Relaxed structures: Al0.625Ga0.375As/In0.4375Al0.5625P on GaAs(001)

Each layer is strained to the substrate's lattice, and an alloy is one quasirandom cell.

A superlattice of the two layers (Al31As24Ga7In10P24), relaxed in r2SCAN:
96
Lattice="7.9917 0 0 0 7.9917 0 0 0 33.8964" pbc="T T T"
Ga 4.01 4.01 0.732
Al 7.977 4.011 0.669
Al 4.01 7.976 0.73
Al 7.976 7.979 0.687
As 1.98 3.996 2.108
As 6.013 4.013 2.14
As 1.985 7.991 2.109
As 6.006 7.974 2.142
Al 1.992 1.999 3.531
Al 6.001 2 3.537
Al 1.992 5.992 3.533
Al 6.002 5.992 3.567
As 3.995 1.998 4.947
As 0.001 1.996 4.958
As 0.009 5.996 4.969
As 3.989 5.994 4.957
Al 0.006 0.003 6.383
Ga 3.995 0.002 6.381
Ga 0.003 3.994 6.381
Ga 3.993 3.994 6.377
As 1.997 0.002 7.804
As 5.998 0.001 7.798
As 1.997 3.995 7.801
As 5.995 3.996 7.797
Al 1.994 2 9.214
Ga 5.996 2 9.22
Al 1.994 5.992 9.215
Ga 5.996 5.992 9.221
As 0.005 2 10.649
As 3.991 1.998 10.622
As 3.992 5.995 10.628
As 0.004 5.993 10.654
Al 3.998 0.004 12.039
Ga 3.997 3.993 12.041
Al 0.001 0.003 12.074
Al 0 3.994 12.077
As 2.021 0.004 13.479
As 5.974 0.01 13.47
As 2.019 3.993 13.489
As 5.974 3.987 13.48
Al 2.047 1.994 14.914
Al 5.948 1.994 14.912
Al 2.047 5.999 14.903
Al 5.952 5.999 14.875
As 0 1.996 16.229
As 7.98 5.995 16.194
As 3.998 1.987 16.418
As 4.017 6.005 16.383
Al 4.011 4.011 17.82
In 7.968 4.012 17.843
Al 4.012 7.975 17.862
In 7.97 7.975 17.851
P 2.11 4.089 19.209
P 2.094 7.9 19.249
P 5.892 0.002 19.327
P 5.872 3.993 19.288
Al 5.942 2.016 20.636
Al 2.046 5.976 20.623
Al 5.944 5.976 20.62
In 2.052 2.016 20.665
P 7.987 5.893 21.871
P 7.876 2.097 21.994
P 3.999 5.992 22.01
P 4.12 1.998 22.137
Al 4.025 4.029 23.379
Al 7.954 4.032 23.361
Al 4.029 7.957 23.381
In 7.95 7.955 23.372
P 2.002 3.999 24.625
P 2.105 0.001 24.719
P 5.979 4.11 24.743
P 5.876 7.883 24.838
In 2.061 2.024 26.22
In 5.938 2.023 26.219
In 2.059 5.971 26.221
Al 5.944 5.973 26.22
P 7.887 5.989 27.533
P 0.003 2.001 27.655
P 4.116 5.972 27.748
P 4.002 2.012 27.868
Al 4.031 4.027 29.145
In 7.951 4.035 29.121
Al 4.031 7.955 29.117
In 7.951 7.95 29.111
P 2.09 4.116 30.49
P 2.096 7.868 30.477
P 5.895 3.999 30.619
P 5.889 7.987 30.605
In 2.031 1.994 31.876
Al 5.959 1.996 31.922
Al 2.031 5.995 31.914
Al 5.961 5.995 31.929
P 0.002 6.001 33.214
P 7.902 1.992 33.287
P 3.994 5.994 33.286
P 4.084 1.996 33.358
